Relaxed structures from a DFT study of Sn on Co's site at the basal ⟨a⟩ edge dislocation in Co (P63/mmc)

They can include metastable forms and reference structures, such as a clean host or a free molecule. Learned potentials proposed many of the starting structures, and made any amorphous part.

The defect in the dipole's cell (Co743Sn, net moment 1231.4 μB), relaxed in RPBE with the first 506 atoms held:
744
Lattice="39.1538 0 0 0.0682 24.4975 2.1788 0 0 8.7151" pbc="T T T"
Co 9.427 5.296 0.511
Co 12.111 5.293 0.528
Co 4.012 5.225 0.642
Co 6.728 5.303 0.561
Co 14.832 5.261 0.603
Co 38.115 0.956 0.746
Co 1.569 1.085 0.725
Co 17.309 1.12 0.718
Co 4.181 1.202 0.7
Co 14.694 1.227 0.691
Co 6.795 1.272 0.68
Co 9.428 1.291 0.673
Co 12.07 1.279 0.676
Co 25.227 4.828 0.71
Co 27.77 4.785 0.712
Co 30.311 4.782 0.713
Co 32.853 4.818 0.712
Co 22.678 4.904 0.705
Co 35.397 4.888 0.71
Co 20.113 5.01 0.694
Co 37.952 4.985 0.704
Co 1.378 5.101 0.686
Co 17.511 5.135 0.667
Co 5.88 9.446 0.857
Co 10.704 9.447 0.927
Co 8.297 9.457 0.914
Co 13.114 9.45 0.887
Co 8.098 3.301 1.234
Co 10.758 3.294 1.22
Co 2.815 3.167 1.345
Co 16.056 3.208 1.316
Co 5.452 3.277 1.287
Co 13.414 3.287 1.257
Co 34.178 2.823 1.438
Co 21.295 2.939 1.408
Co 36.756 2.914 1.421
Co 0.197 3.033 1.391
Co 18.688 3.068 1.37
Co 26.546 6.84 1.409
Co 29.05 6.818 1.407
Co 31.555 6.834 1.409
Co 24.046 6.899 1.417
Co 34.058 6.886 1.416
Co 21.556 6.989 1.432
Co 36.555 6.968 1.428
Co 39.034 7.077 1.449
Co 33.972 10.98 1.388
Co 21.711 11.099 1.433
Co 36.426 11.074 1.426
Co 19.091 7.109 1.463
Co 2.326 7.209 1.496
Co 16.668 7.256 1.538
Co 19.27 11.233 1.478
Co 38.873 11.199 1.466
Co 2.159 11.333 1.507
Co 16.831 11.371 1.524
Co 38.774 15.333 1.453
Co 2.073 15.455 1.482
Co 4.541 15.55 1.504
Co 16.923 15.485 1.489
Co 7.018 15.61 1.521
Co 9.498 15.634 1.53
Co 11.977 15.621 1.527
Co 14.454 15.571 1.511
Co 4.726 7.351 1.606
Co 4.603 11.448 1.552
Co 7.053 11.51 1.598
Co 9.497 11.519 1.625
Co 11.937 11.513 1.614
Co 14.385 11.471 1.573
Co 7.105 7.394 1.748
Co 14.284 7.38 1.679
Co 9.499 7.357 1.81
Co 11.901 7.366 1.789
Co 8.084 5.301 2.708
Co 10.768 5.293 2.689
Co 13.466 5.29 2.739
Co 2.685 5.163 2.847
Co 16.184 5.202 2.819
Co 5.364 5.279 2.782
Co 24.104 8.946 2.848
Co 26.58 8.887 2.831
Co 29.059 8.865 2.824
Co 31.539 8.88 2.83
Co 34.017 8.931 2.846
Co 36.408 13.135 2.837
Co 36.815 0.895 2.934
Co 0.264 1.021 2.915
Co 2.875 1.147 2.892
Co 18.617 1.054 2.909
Co 5.487 1.244 2.867
Co 16.001 1.18 2.883
Co 8.109 1.286 2.854
Co 10.75 1.288 2.852
Co 13.384 1.26 2.861
Co 26.499 4.802 2.89
Co 29.041 4.779 2.891
Co 31.582 4.795 2.891
Co 34.124 4.849 2.89
Co 23.953 4.862 2.887
Co 36.673 4.933 2.886
Co 0.084 5.042 2.875
Co 21.398 4.954 2.88
Co 18.818 5.07 2.862
Co 21.639 9.041 2.872
Co 36.488 9.019 2.867
Co 38.945 9.135 2.894
Co 19.189 9.169 2.905
Co 2.234 9.27 2.934
Co 19.297 13.301 2.887
Co 38.848 13.268 2.879
Co 2.138 13.397 2.919
Co 16.854 13.429 2.932
Co 38.682 17.392 2.898
Co 2 17.507 2.923
Co 17 17.535 2.927
Co 4.494 17.596 2.936
Co 14.507 17.618 2.94
Co 6.996 17.656 2.944
Co 9.501 17.681 2.947
Co 12.005 17.668 2.946
Co 1.774 21.559 2.94
Co 17.234 21.588 2.938
Co 4.356 21.657 2.92
Co 6.929 21.723 2.91
Co 12.077 21.736 2.91
Co 14.652 21.68 2.919
Co 9.502 21.751 2.907
Co 16.754 9.315 2.956
Co 4.665 9.403 2.997
Co 14.325 9.43 3.032
Co 4.591 13.5 2.958
Co 14.402 13.522 2.971
Co 7.047 13.562 2.987
Co 9.499 13.581 2.998
Co 11.949 13.57 2.994
Co 38.328 21.434 2.974
Co 9.501 9.449 3.107
Co 7.091 9.462 3.068
Co 11.908 9.45 3.091
Co 6.774 3.299 3.437
Co 9.428 3.297 3.399
Co 12.088 3.293 3.412
Co 1.503 3.099 3.549
Co 17.375 3.14 3.523
Co 4.133 3.23 3.496
Co 14.736 3.26 3.465
Co 35.466 2.864 3.609
Co 19.995 3.001 3.57
Co 38.051 2.971 3.586
Co 27.798 6.824 3.586
Co 30.302 6.821 3.586
Co 22.799 6.94 3.602
Co 25.295 6.865 3.591
Co 32.807 6.855 3.591
Co 35.308 6.923 3.6
Co 20.319 7.046 3.622
Co 37.798 7.02 3.615
Co 1.109 7.141 3.646
Co 35.2 11.022 3.585
Co 37.65 11.134 3.625
Co 20.49 11.164 3.634
Co 37.553 15.265 3.612
Co 0.845 15.397 3.647
Co 3.142 19.59 3.646
Co 15.861 19.616 3.647
Co 5.689 19.667 3.643
Co 8.231 19.712 3.642
Co 10.772 19.718 3.642
Co 13.314 19.685 3.644
Co 36.955 23.383 3.635
Co 0.411 23.512 3.613
Co 18.601 23.545 3.607
Co 3.012 23.633 3.595
Co 5.606 23.722 3.579
Co 13.402 23.739 3.573
Co 15.998 23.662 3.589
Co 8.2 23.768 3.565
Co 10.802 23.773 3.561
Co 17.873 7.18 3.671
Co 3.531 7.281 3.721
Co 0.939 11.266 3.665
Co 18.051 11.304 3.68
Co 3.38 11.396 3.708
Co 15.61 11.429 3.727
Co 18.152 15.428 3.654
Co 3.305 15.506 3.672
Co 15.69 15.533 3.68
Co 5.779 15.585 3.692
Co 8.258 15.627 3.706
Co 10.738 15.632 3.709
Co 13.216 15.601 3.699
Co 0.583 19.487 3.654
Co 15.473 7.331 3.782
Co 5.828 11.487 3.755
Co 8.277 11.519 3.794
Co 10.717 11.517 3.803
Co 13.16 11.499 3.775
Co 5.916 7.396 3.861
Co 13.095 7.382 3.925
Co 8.299 7.373 3.97
Co 10.701 7.354 3.988
Co 6.728 5.302 4.919
Co 9.427 5.296 4.868
Co 12.111 5.294 4.886
Co 14.694 1.227 5.049
Co 6.795 1.272 5.037
Co 9.428 1.291 5.031
Co 12.07 1.279 5.034
Co 1.378 5.101 5.043
Co 17.511 5.135 5.024
Co 4.011 5.226 4.999
Co 14.831 5.261 4.96
Co 25.342 8.911 5.017
Co 27.82 8.871 5.004
Co 30.299 8.868 5.004
Co 32.779 8.901 5.016
Co 22.87 8.989 5.038
Co 35.254 8.971 5.035
Co 37.628 13.2 5.037
Co 38.115 0.956 5.104
Co 1.569 1.085 5.083
Co 17.309 1.12 5.075
Co 4.181 1.202 5.058
Co 25.227 4.828 5.067
Co 27.77 4.785 5.07
Co 30.311 4.782 5.07
Co 32.853 4.818 5.07
Co 22.678 4.904 5.063
Co 35.397 4.888 5.068
Co 20.113 5.01 5.052
Co 37.952 4.985 5.061
Co 20.412 9.102 5.065
Co 37.719 9.074 5.058
Co 1.014 9.201 5.09
Co 17.97 9.241 5.106
Co 3.45 9.34 5.14
Co 0.915 13.334 5.078
Co 18.077 13.368 5.088
Co 3.363 13.453 5.117
Co 15.628 13.481 5.131
Co 0.76 17.452 5.092
Co 3.245 17.555 5.109
Co 5.744 17.63 5.119
Co 13.257 17.647 5.123
Co 15.755 17.58 5.113
Co 8.248 17.673 5.125
Co 10.753 17.679 5.126
Co 0.477 21.499 5.134
Co 3.067 21.612 5.108
Co 15.941 21.639 5.106
Co 5.642 21.695 5.093
Co 8.215 21.742 5.087
Co 10.789 21.749 5.087
Co 13.364 21.713 5.092
Co 5.88 9.446 5.214
Co 15.539 9.382 5.171
Co 13.114 9.45 5.245
Co 5.819 13.536 5.153
Co 8.274 13.576 5.174
Co 10.724 13.579 5.176
Co 13.175 13.552 5.164
Co 10.704 9.447 5.285
Co 8.297 9.457 5.272
Co 5.452 3.278 5.645
Co 8.099 3.301 5.591
Co 10.759 3.294 5.577
Co 13.414 3.287 5.615
Co 0.197 3.033 5.748
Co 18.688 3.068 5.727
Co 2.815 3.167 5.703
Co 16.056 3.208 5.674
Co 33.972 10.98 5.746
Co 6.902 23.75 5.75
Co 9.5 23.775 5.739
Co 12.103 23.761 5.744
Co 34.178 2.823 5.795
Co 21.295 2.939 5.766
Co 36.756 2.914 5.778
Co 26.546 6.84 5.767
Co 29.05 6.818 5.765
Co 31.555 6.834 5.767
Co 24.046 6.899 5.774
Co 34.058 6.886 5.774
Co 21.556 6.989 5.789
Co 36.555 6.968 5.786
Co 19.091 7.109 5.82
Co 39.034 7.077 5.806
Co 21.711 11.099 5.791
Co 36.426 11.074 5.784
Co 19.27 11.233 5.835
Co 38.873 11.199 5.823
Co 38.774 15.333 5.81
Co 2.073 15.455 5.839
Co 16.923 15.485 5.847
Co 38.447 19.429 5.842
Co 1.865 19.542 5.828
Co 4.416 19.633 5.823
Co 17.138 19.57 5.829
Co 6.96 19.694 5.821
Co 9.501 19.72 5.82
Co 12.043 19.706 5.822
Co 14.587 19.655 5.824
Co 38.261 23.447 5.803
Co 1.712 23.575 5.783
Co 17.298 23.608 5.777
Co 4.309 23.683 5.766
Co 14.7 23.706 5.76
Co 2.326 7.209 5.854
Co 16.668 7.256 5.895
Co 2.159 11.333 5.865
Co 4.603 11.448 5.91
Co 16.831 11.371 5.882
Co 14.385 11.471 5.93
Co 4.541 15.55 5.861
Co 7.018 15.61 5.879
Co 9.498 15.634 5.888
Co 11.977 15.621 5.884
Co 14.454 15.571 5.869
Co 4.726 7.352 5.964
Co 14.284 7.38 6.036
Co 7.053 11.51 5.956
Co 9.497 11.519 5.982
Co 11.937 11.513 5.972
Co 7.105 7.393 6.106
Co 11.901 7.366 6.147
Co 9.498 7.357 6.167
Co 10.768 5.293 7.047
Co 5.364 5.28 7.14
Co 8.084 5.301 7.065
Co 13.467 5.29 7.097
Co 2.875 1.147 7.249
Co 5.487 1.244 7.225
Co 16.001 1.18 7.24
Co 8.109 1.286 7.211
Co 10.75 1.288 7.21
Co 13.385 1.26 7.218
Co 26.499 4.802 7.247
Co 29.041 4.779 7.249
Co 31.582 4.795 7.249
Co 34.124 4.849 7.248
Co 23.953 4.862 7.244
Co 36.673 4.933 7.244
Co 0.084 5.042 7.233
Co 21.398 4.954 7.237
Co 18.818 5.07 7.22
Co 2.685 5.163 7.205
Co 16.184 5.202 7.176
Co 24.104 8.946 7.205
Co 26.58 8.887 7.188
Co 29.059 8.865 7.181
Co 31.539 8.88 7.188
Co 34.017 8.931 7.204
Co 21.639 9.041 7.229
Co 36.488 9.019 7.225
Co 36.408 13.135 7.194
Co 19.297 13.3 7.245
Co 38.848 13.268 7.237
Co 36.815 0.895 7.292
Co 0.264 1.021 7.273
Co 18.617 1.054 7.266
Co 38.945 9.135 7.252
Co 19.189 9.169 7.262
Co 2.234 9.27 7.291
Co 16.754 9.314 7.314
Co 2.138 13.397 7.276
Co 16.854 13.429 7.289
Co 4.591 13.5 7.315
Co 14.402 13.522 7.328
Co 7.047 13.562 7.345
Co 38.682 17.392 7.256
Co 2 17.507 7.28
Co 17.001 17.535 7.285
Co 4.494 17.596 7.293
Co 14.507 17.618 7.297
Co 6.996 17.656 7.302
Co 9.501 17.681 7.305
Co 12.005 17.668 7.304
Co 38.328 21.434 7.332
Co 1.774 21.558 7.298
Co 17.234 21.588 7.296
Co 4.356 21.658 7.278
Co 6.929 21.723 7.268
Co 12.077 21.736 7.267
Co 14.652 21.68 7.276
Co 9.502 21.751 7.265
Co 4.665 9.403 7.354
Co 14.325 9.43 7.389
Co 7.091 9.461 7.426
Co 11.908 9.45 7.449
Co 9.499 13.581 7.356
Co 11.949 13.57 7.351
Co 9.501 9.449 7.464
Co 6.773 3.299 7.794
Co 9.428 3.296 7.756
Co 12.088 3.293 7.769
Co 14.736 3.26 7.823
Co 19.995 3.001 7.927
Co 38.051 2.971 7.944
Co 1.503 3.099 7.906
Co 17.375 3.14 7.881
Co 4.133 3.23 7.853
Co 27.798 6.824 7.944
Co 30.302 6.821 7.944
Co 25.295 6.865 7.948
Co 32.807 6.855 7.948
Co 35.2 11.022 7.943
Co 5.605 23.722 7.937
Co 13.402 23.739 7.93
Co 15.998 23.662 7.947
Co 8.2 23.768 7.922
Co 10.802 23.773 7.919
Co 35.466 2.864 7.967
Co 22.799 6.94 7.959
Co 35.308 6.923 7.958
Co 20.319 7.046 7.98
Co 37.798 7.02 7.973
Co 1.109 7.141 8.003
Co 17.873 7.18 8.028
Co 37.65 11.134 7.982
Co 20.49 11.164 7.992
Co 0.939 11.266 8.022
Co 18.051 11.304 8.037
Co 37.553 15.265 7.969
Co 0.845 15.397 8.005
Co 18.152 15.428 8.011
Co 3.305 15.506 8.03
Co 15.69 15.532 8.037
Co 5.779 15.585 8.049
Co 0.583 19.487 8.012
Co 3.142 19.59 8.003
Co 15.861 19.616 8.005
Co 5.689 19.667 8
Co 8.231 19.712 7.999
Co 10.772 19.718 8
Co 13.314 19.685 8.001
Co 36.955 23.383 7.993
Co 0.411 23.512 7.971
Co 18.601 23.545 7.965
Co 3.012 23.633 7.953
Co 3.531 7.281 8.078
Co 15.473 7.33 8.139
Co 3.38 11.396 8.066
Co 15.61 11.429 8.085
Co 5.828 11.487 8.112
Co 13.16 11.5 8.132
Co 8.258 15.627 8.063
Co 10.738 15.632 8.067
Co 13.216 15.601 8.056
Co 5.916 7.397 8.218
Co 8.276 11.519 8.152
Co 10.717 11.517 8.16
Co 8.298 7.372 8.327
Co 10.701 7.354 8.346
Co 13.095 7.382 8.282
Co 25.342 8.911 9.374
Co 27.82 8.871 9.362
Co 30.299 8.868 9.361
Co 32.779 8.901 9.373
Co 22.87 8.989 9.395
Co 35.254 8.971 9.392
Co 20.412 9.102 9.423
Co 37.719 9.074 9.416
Co 1.014 9.201 9.448
Co 37.628 13.2 9.395
Co 0.915 13.334 9.435
Co 18.077 13.368 9.446
Co 0.76 17.452 9.449
Co 5.642 21.695 9.45
Co 8.215 21.742 9.444
Co 10.789 21.749 9.444
Co 13.364 21.713 9.449
Co 17.97 9.241 9.464
Co 3.45 9.34 9.498
Co 15.539 9.382 9.529
Co 3.363 13.453 9.475
Co 5.819 13.536 9.511
Co 15.628 13.481 9.489
Co 8.274 13.576 9.531
Co 10.724 13.579 9.534
Co 13.175 13.551 9.521
Co 3.245 17.555 9.466
Co 5.744 17.63 9.477
Co 13.257 17.647 9.48
Co 15.755 17.58 9.471
Co 8.248 17.673 9.482
Co 10.753 17.679 9.484
Co 0.477 21.499 9.492
Co 3.066 21.612 9.465
Co 15.941 21.639 9.463
Co 1.712 23.575 10.14
Co 17.298 23.608 10.134
Co 4.309 23.683 10.124
Co 6.902 23.75 10.108
Co 14.7 23.706 10.117
Co 9.5 23.776 10.097
Co 12.103 23.761 10.102
Co 38.447 19.429 10.2
Co 1.865 19.542 10.185
Co 4.416 19.632 10.18
Co 17.138 19.57 10.187
Co 6.96 19.694 10.178
Co 9.501 19.72 10.178
Co 12.043 19.706 10.179
Co 14.587 19.655 10.181
Co 38.261 23.447 10.16
Co 19.919 0.992 0.739
Co 27.722 0.724 0.785
Co 30.326 0.732 0.79
Co 25.124 0.784 0.773
Co 32.925 0.766 0.777
Co 35.518 0.843 0.762
Co 22.525 0.87 0.756
Co 33.908 15.072 1.349
Co 29.03 2.746 1.446
Co 23.88 2.842 1.429
Co 26.457 2.772 1.441
Co 31.605 2.768 1.444
Co 26.613 10.928 1.368
Co 29.068 10.907 1.359
Co 31.52 10.924 1.367
Co 24.158 10.993 1.397
Co 24.252 15.1 1.36
Co 21.82 15.23 1.422
Co 36.336 15.196 1.411
Co 19.38 15.365 1.46
Co 29.117 17.044 2.589
Co 31.492 17.102 2.608
Co 29.074 12.953 2.741
Co 26.673 16.985 2.651
Co 33.864 17.119 2.729
Co 24.176 13.041 2.799
Co 26.628 12.965 2.763
Co 31.518 12.972 2.752
Co 33.966 13.029 2.794
Co 21.736 13.165 2.846
Co 24.314 17.153 2.761
Co 36.249 17.257 2.844
Co 23.823 0.818 2.941
Co 34.222 0.799 2.947
Co 21.222 0.928 2.926
Co 21.917 17.291 2.857
Co 19.476 17.422 2.904
Co 26.425 0.745 2.962
Co 29.021 0.719 2.972
Co 31.628 0.74 2.961
Co 22.43 21.34 2.994
Co 35.712 21.304 3.014
Co 19.819 21.469 2.957
Co 25.075 21.213 3.056
Co 30.424 21.189 3.116
Co 33.078 21.209 3.066
Co 27.746 21.265 3.165
Co 30.287 15.021 3.447
Co 27.841 10.913 3.541
Co 30.295 10.91 3.541
Co 25.455 15.027 3.504
Co 27.88 15.002 3.459
Co 32.698 15.036 3.495
Co 25.169 2.802 3.613
Co 27.744 2.755 3.623
Co 30.317 2.751 3.623
Co 32.891 2.791 3.62
Co 22.589 2.888 3.598
Co 32.747 10.947 3.555
Co 22.933 11.043 3.594
Co 25.384 10.954 3.56
Co 35.123 15.128 3.564
Co 23.033 15.159 3.574
Co 20.6 15.298 3.622
Co 23.816 23.299 3.643
Co 21.202 23.42 3.623
Co 34.517 19.248 3.726
Co 23.59 19.278 3.708
Co 20.98 19.401 3.667
Co 37.155 19.369 3.677
Co 18.41 19.516 3.654
Co 26.428 23.227 3.669
Co 29.098 23.208 3.675
Co 31.733 23.221 3.67
Co 34.349 23.279 3.656
Co 31.819 19.187 3.814
Co 26.267 19.155 3.864
Co 29.175 19.175 3.913
Co 27.891 17.122 4.746
Co 30.3 17.096 4.755
Co 32.676 17.092 4.839
Co 27.852 12.955 4.93
Co 30.294 12.963 4.922
Co 25.498 17.054 4.869
Co 25.403 12.998 4.962
Co 32.74 12.995 4.951
Co 22.956 13.099 5.002
Co 35.188 13.076 4.995
Co 20.518 13.233 5.046
Co 23.122 17.221 4.998
Co 35.05 17.186 4.975
Co 27.723 0.725 5.145
Co 30.329 0.726 5.145
Co 25.119 0.78 5.127
Co 32.928 0.767 5.131
Co 35.519 0.844 5.119
Co 22.52 0.872 5.11
Co 19.918 0.992 5.096
Co 37.46 17.325 5.056
Co 20.702 17.358 5.065
Co 18.242 17.48 5.096
Co 18.521 21.533 5.124
Co 34.4 21.249 5.216
Co 23.744 21.273 5.195
Co 21.118 21.406 5.151
Co 37.025 21.37 5.17
Co 26.399 21.185 5.289
Co 29.086 21.193 5.326
Co 31.758 21.196 5.268
Co 26.673 15.021 5.648
Co 29.081 15.027 5.616
Co 31.489 15.023 5.648
Co 26.613 10.927 5.725
Co 29.067 10.906 5.716
Co 31.519 10.925 5.725
Co 24.243 15.084 5.724
Co 33.91 15.072 5.708
Co 29.031 2.745 5.803
Co 23.88 2.842 5.785
Co 26.456 2.771 5.798
Co 31.605 2.767 5.8
Co 24.158 10.994 5.755
Co 21.817 15.229 5.779
Co 36.337 15.195 5.77
Co 19.378 15.365 5.819
Co 19.69 19.46 5.837
Co 27.758 23.198 5.849
Co 30.415 23.211 5.846
Co 33.044 23.243 5.842
Co 25.122 23.26 5.828
Co 35.653 23.328 5.824
Co 22.507 23.357 5.81
Co 19.899 23.484 5.793
Co 24.938 19.207 5.909
Co 33.171 19.207 5.943
Co 22.277 19.342 5.859
Co 35.848 19.309 5.875
Co 27.726 19.194 5.998
Co 30.457 19.188 6
Co 29.085 17.124 6.901
Co 26.707 17.105 6.958
Co 31.475 17.101 6.962
Co 26.623 12.968 7.119
Co 29.079 12.956 7.096
Co 31.517 12.976 7.113
Co 24.324 17.144 7.115
Co 33.853 17.125 7.087
Co 24.178 13.046 7.162
Co 33.965 13.029 7.152
Co 21.737 13.165 7.203
Co 21.922 17.292 7.216
Co 36.246 17.257 7.202
Co 26.419 0.745 7.314
Co 29.026 0.718 7.324
Co 31.632 0.748 7.317
Co 23.818 0.827 7.297
Co 34.223 0.801 7.305
Co 21.221 0.93 7.283
Co 19.478 17.422 7.262
Co 22.419 21.346 7.348
Co 19.817 21.471 7.314
Co 25.032 21.241 7.393
Co 33.09 21.218 7.419
Co 35.714 21.305 7.371
Co 27.74 21.177 7.5
Co 30.459 21.206 7.459
Co 27.877 14.992 7.785
Co 30.282 15.037 7.808
Co 27.841 10.911 7.895
Co 30.293 10.91 7.897
Co 32.746 10.947 7.912
Co 25.386 10.954 7.917
Co 32.696 15.037 7.852
Co 25.464 15.053 7.863
Co 35.122 15.129 7.92
Co 23.034 15.159 7.933
Co 25.169 2.802 7.972
Co 27.743 2.752 7.98
Co 30.317 2.75 7.981
Co 32.892 2.793 7.978
Co 22.588 2.889 7.957
Co 22.933 11.043 7.952
Co 20.601 15.298 7.979
Co 26.203 19.205 8.043
Co 20.978 19.402 8.025
Co 37.155 19.369 8.034
Co 18.409 19.516 8.011
Co 26.43 23.228 8.007
Co 29.093 23.202 8.017
Co 31.737 23.228 8.027
Co 23.808 23.31 8.001
Co 34.35 23.282 8.015
Co 21.2 23.422 7.981
Co 29.203 19.207 8.108
Co 31.834 19.195 8.144
Co 23.577 19.28 8.051
Co 34.518 19.251 8.085
Co 27.9 16.963 9.078
Co 30.281 17.144 9.112
Co 25.524 17.113 9.222
Co 32.664 17.09 9.195
Co 25.397 12.997 9.314
Co 27.853 12.951 9.281
Co 30.299 12.958 9.275
Co 32.741 12.997 9.309
Co 35.044 17.188 9.33
Co 22.956 13.103 9.361
Co 35.188 13.076 9.352
Co 20.518 13.233 9.403
Co 23.129 17.219 9.352
Co 37.458 17.325 9.413
Co 20.707 17.359 9.422
Co 18.242 17.48 9.453
Co 23.724 21.291 9.549
Co 21.116 21.407 9.51
Co 37.025 21.37 9.528
Co 18.521 21.533 9.482
Co 31.778 21.209 9.618
Co 34.4 21.248 9.577
Co 26.319 21.287 9.581
Co 29.161 21.272 9.631
Co 26.67 14.991 10.003
Co 29.084 15 9.977
Co 31.484 15.031 10.001
Co 22.28 19.342 10.218
Co 35.848 19.307 10.233
Co 19.689 19.46 10.195
Co 27.757 23.2 10.2
Co 30.433 23.221 10.212
Co 25.104 23.271 10.196
Co 33.049 23.251 10.204
Co 35.654 23.328 10.182
Co 22.5 23.364 10.171
Co 19.898 23.485 10.152
Co 24.842 19.221 10.259
Sn 27.704 19.185 10.324
Co 33.158 19.203 10.304
Co 30.573 19.198 10.36
